Relaxed structures: P21/c Pd7Se2(001) on P63mc ZnO(11-20)

1 cell of Pd7Se2(001) on 1 of ZnO(11-20), with [010] along [0001]; the film is strained by +0.5% and −3.0% in the plane and +2.3% along its normal. The learned potential PET-MAD placed the film on the substrate, for up to three pairs of terminations. DFT then relaxed up to 6 Å on each side of the interface, with the rest of the substrate held and the rest of the film rigid, and the same atoms of each slab alone.

The interface (28 O, 21 Pd, 6 Se and 28 Zn atoms), relaxed in r2SCAN+rVV10:
83
Lattice="5.2019 0 0 0 5.5981 0 0 0 50.4" pbc="T T F"
O 3.242 0.98 7.128
O 0.642 4.628 7.131
Zn 5.065 0.711 7.374
Zn 2.465 4.895 7.376
Zn 2.601 1.911 8.699
Zn 0 3.692 8.698
O 3.232 3.761 8.749
O 0.631 1.843 8.75
O 3.218 0.95 10.347
O 0.618 4.651 10.347
Zn 5.193 0.916 10.38
Zn 2.592 4.683 10.382
O 0.627 1.866 11.969
Zn 2.603 1.866 11.969
Zn 0.002 3.732 11.969
O 3.228 3.732 11.969
Zn 0.002 0.933 13.585
O 3.228 0.933 13.585
O 0.627 4.665 13.585
Zn 2.603 4.665 13.585
O 0.627 1.866 15.201
Zn 2.603 1.866 15.201
Zn 0.002 3.732 15.201
O 3.228 3.732 15.201
Zn 0.002 0.933 16.817
O 3.228 0.933 16.817
O 0.627 4.665 16.817
Zn 2.603 4.665 16.817
O 0.627 1.866 18.433
Zn 2.603 1.866 18.433
Zn 0.002 3.732 18.433
O 3.228 3.732 18.433
Zn 0.002 0.933 20.049
O 3.228 0.933 20.049
O 0.627 4.665 20.049
Zn 2.603 4.665 20.049
O 0.627 1.866 21.665
Zn 2.603 1.866 21.665
Zn 0.002 3.732 21.665
O 3.228 3.732 21.665
O 3.22 0.942 23.3
Zn 5.195 0.943 23.284
O 0.626 4.682 23.258
Zn 2.595 4.678 23.259
O 3.222 3.707 24.844
Zn 5.188 3.717 24.832
Zn 2.596 1.846 24.946
O 0.621 1.864 24.904
Zn 2.603 4.645 26.442
O 0.626 4.696 26.416
Zn 5.189 0.95 26.539
O 3.22 0.898 26.566
O 3.311 3.543 27.926
Zn 0.028 3.703 27.959
O 0.664 1.887 28.105
Zn 2.605 1.687 28.305
Pd 2.1 4.608 29.245
Pd 4.691 1.883 30.037
Se 0.262 5.261 30.534
Pd 2.269 1.127 31.021
Pd 3.513 4.069 31.417
Pd 0.884 3.442 32.145
Pd 4.823 0.878 32.676
Se 2.901 2.356 33.078
Pd 2.126 5.519 33.541
Pd 4.321 3.973 34.203
Pd 1.272 2.366 34.895
Se 0.522 5.566 35.369
Pd 3.787 1.432 35.694
Pd 2.54 4.504 36.218
Pd 5.14 3.765 37.021
Pd 1.187 1.235 37.55
Se 3.131 2.693 37.868
Pd 4.048 0.249 38.465
Pd 1.78 4.429 39.056
Pd 4.809 2.778 39.579
Pd 2.183 1.709 40.074
Se 0.242 0.093 40.544
Pd 3.453 4.506 41.405
Pd 0.886 3.702 41.881
Pd 4.255 1.651 42.027
Pd 1.655 0.835 42.573
Se 2.699 2.968 43.285

The slab of P63mc ZnO(11-20) alone (28 O and 28 Zn atoms), relaxed in r2SCAN+rVV10:
56
Lattice="5.2019 0 0 0 5.5981 0 0 0 34.56" pbc="T T F"
O 3.242 0.98 6.785
O 0.642 4.628 6.788
Zn 5.065 0.711 7.031
Zn 2.465 4.895 7.034
O 0.631 1.843 8.407
Zn 2.601 1.911 8.356
Zn 0 3.692 8.355
O 3.232 3.761 8.406
O 3.218 0.95 10.004
Zn 5.193 0.916 10.037
O 0.618 4.651 10.004
Zn 2.592 4.683 10.039
O 0.627 1.866 11.626
Zn 2.603 1.866 11.626
Zn 0.002 3.732 11.626
O 3.228 3.732 11.626
Zn 0.002 0.933 13.242
O 3.228 0.933 13.242
O 0.627 4.665 13.242
Zn 2.603 4.665 13.242
O 0.627 1.866 14.858
Zn 2.603 1.866 14.858
Zn 0.002 3.732 14.858
O 3.228 3.732 14.858
Zn 0.002 0.933 16.474
O 3.228 0.933 16.474
O 0.627 4.665 16.474
Zn 2.603 4.665 16.474
O 0.627 1.866 18.09
Zn 2.603 1.866 18.09
Zn 0.002 3.732 18.09
O 3.228 3.732 18.09
Zn 0.002 0.933 19.706
O 3.228 0.933 19.706
O 0.627 4.665 19.706
Zn 2.603 4.665 19.706
O 0.627 1.866 21.322
Zn 2.603 1.866 21.322
Zn 0.002 3.732 21.322
O 3.228 3.732 21.322
Zn 0.009 0.931 22.939
O 3.236 0.932 22.929
O 0.635 4.665 22.929
Zn 2.61 4.666 22.939
Zn 2.606 1.879 24.523
Zn 0.005 3.716 24.522
O 0.632 1.851 24.557
O 3.233 3.744 24.557
Zn 0.012 0.892 26.203
O 3.243 0.953 26.153
O 0.642 4.641 26.153
Zn 2.612 4.701 26.204
Zn 2.476 2.081 27.536
Zn 5.077 3.512 27.534
O 0.649 1.825 27.774
O 3.25 3.769 27.774

The strained slab of P21/c Pd7Se2(001) alone (21 Pd and 6 Se atoms), relaxed in r2SCAN+rVV10:
27
Lattice="5.2019 0 0 0 5.5981 0 0 0 26.88" pbc="T T F"
Se 0.033 5.272 6.622
Pd 1.551 3.397 6.832
Pd 4.314 1.894 7.523
Pd 1.646 0.815 7.998
Pd 3.681 4.553 8.305
Pd 0.9 3.647 9.336
Se 2.918 2.32 9.574
Pd 4.878 0.846 10.061
Pd 2.272 5.583 10.617
Pd 4.221 3.75 11.187
Pd 1.35 2.348 11.815
Se 0.487 5.484 12.332
Pd 3.752 1.351 12.658
Pd 2.505 4.422 13.181
Pd 5.105 3.684 13.984
Pd 1.152 1.154 14.513
Se 3.096 2.611 14.831
Pd 4.013 0.168 15.427
Pd 1.745 4.347 16.019
Pd 4.774 2.696 16.542
Pd 2.148 1.627 17.037
Se 0.207 0.011 17.507
Pd 3.418 4.424 18.368
Pd 0.851 3.621 18.844
Pd 4.22 1.57 18.99
Pd 1.62 0.753 19.536
Se 2.664 2.886 20.248

The interface (28 O, 21 Pd, 6 Se and 28 Zn atoms), relaxed in r2SCAN+rVV10:
83
Lattice="5.2019 0 0 0 5.5981 0 0 0 50.4" pbc="T T F"
O 3.242 0.98 7.294
O 0.642 4.628 7.297
Zn 5.065 0.711 7.54
Zn 2.465 4.895 7.542
O 0.631 1.843 8.916
Zn 2.601 1.911 8.865
Zn 0 3.692 8.863
O 3.232 3.761 8.915
O 3.218 0.95 10.512
Zn 5.193 0.916 10.546
O 0.618 4.651 10.513
Zn 2.592 4.683 10.548
O 0.627 1.866 12.135
Zn 2.603 1.866 12.135
Zn 0.002 3.732 12.135
O 3.228 3.732 12.135
Zn 0.002 0.933 13.751
O 3.228 0.933 13.751
O 0.627 4.665 13.751
Zn 2.603 4.665 13.751
O 0.627 1.866 15.367
Zn 2.603 1.866 15.367
Zn 0.002 3.732 15.367
O 3.228 3.732 15.367
Zn 0.002 0.933 16.983
O 3.228 0.933 16.983
O 0.627 4.665 16.983
Zn 2.603 4.665 16.983
O 0.627 1.866 18.599
Zn 2.603 1.866 18.599
Zn 0.002 3.732 18.599
O 3.228 3.732 18.599
Zn 0.002 0.933 20.215
O 3.228 0.933 20.215
O 0.627 4.665 20.215
Zn 2.603 4.665 20.215
O 0.627 1.866 21.831
Zn 2.603 1.866 21.831
Zn 0.002 3.732 21.831
O 3.228 3.732 21.831
Zn 5.19 0.922 23.42
O 0.632 4.667 23.429
O 3.218 0.938 23.466
Zn 2.604 4.664 23.452
O 0.629 1.858 25.014
Zn 5.192 3.706 25.005
Zn 2.598 1.863 25.1
O 3.223 3.734 25.079
Zn 5.192 0.909 26.604
O 0.636 4.655 26.601
O 3.23 0.941 26.736
Zn 2.602 4.667 26.71
O 0.714 1.91 28.109
Zn 5.16 3.694 28.139
O 3.231 3.733 28.317
Zn 2.669 1.822 28.434
Pd 0.38 0.383 29.548
Pd 3.075 5.13 30.154
Se 0.879 3.873 30.539
Pd 3.93 2.417 30.817
Pd 1.265 1.713 31.697
Se 3.236 0.617 32.4
Pd 5.184 4.812 32.564
Pd 2.541 3.785 32.996
Pd 4.688 2.115 33.701
Pd 1.76 0.585 34.416
Se 0.931 3.752 34.9
Pd 4.213 5.224 35.201
Pd 2.966 2.698 35.725
Pd 0.364 1.959 36.528
Pd 1.613 5.027 37.056
Se 3.557 0.886 37.374
Pd 4.302 4.1 37.835
Pd 2.062 2.638 38.502
Pd 0.13 0.816 39.105
Pd 2.735 5.58 39.663
Se 0.767 4.061 40.094
Pd 3.941 2.822 40.361
Pd 1.521 1.877 41.378
Pd 4.723 5.545 41.726
Pd 2.158 4.459 42.16
Pd 4.512 2.89 42.89
Se 3.002 1.01 43.096

The strained slab of P21/c Pd7Se2(001) alone (21 Pd and 6 Se atoms), relaxed in r2SCAN+rVV10:
27
Lattice="5.2019 0 0 0 5.5981 0 0 0 26.88" pbc="T T F"
Se 0.552 3.389 6.663
Pd 4.66 5.572 7.279
Pd 2.03 4.783 7.922
Pd 3.875 2.768 8.045
Pd 1.21 1.897 8.566
Se 3.292 0.737 9.307
Pd 5.136 4.72 9.826
Pd 2.524 3.632 10.351
Pd 4.749 2.027 10.857
Pd 1.869 0.63 11.339
Se 0.876 3.735 12.082
Pd 4.198 5.191 12.364
Pd 2.952 2.665 12.888
Pd 0.35 1.926 13.691
Pd 1.599 4.994 14.219
Se 3.542 0.853 14.537
Pd 4.288 4.067 14.998
Pd 2.048 2.605 15.665
Pd 0.116 0.783 16.268
Pd 2.721 5.547 16.826
Se 0.753 4.028 17.257
Pd 3.927 2.789 17.524
Pd 1.507 1.845 18.541
Pd 4.709 5.512 18.889
Pd 2.143 4.426 19.323
Pd 4.498 2.857 20.053
Se 2.987 0.977 20.259
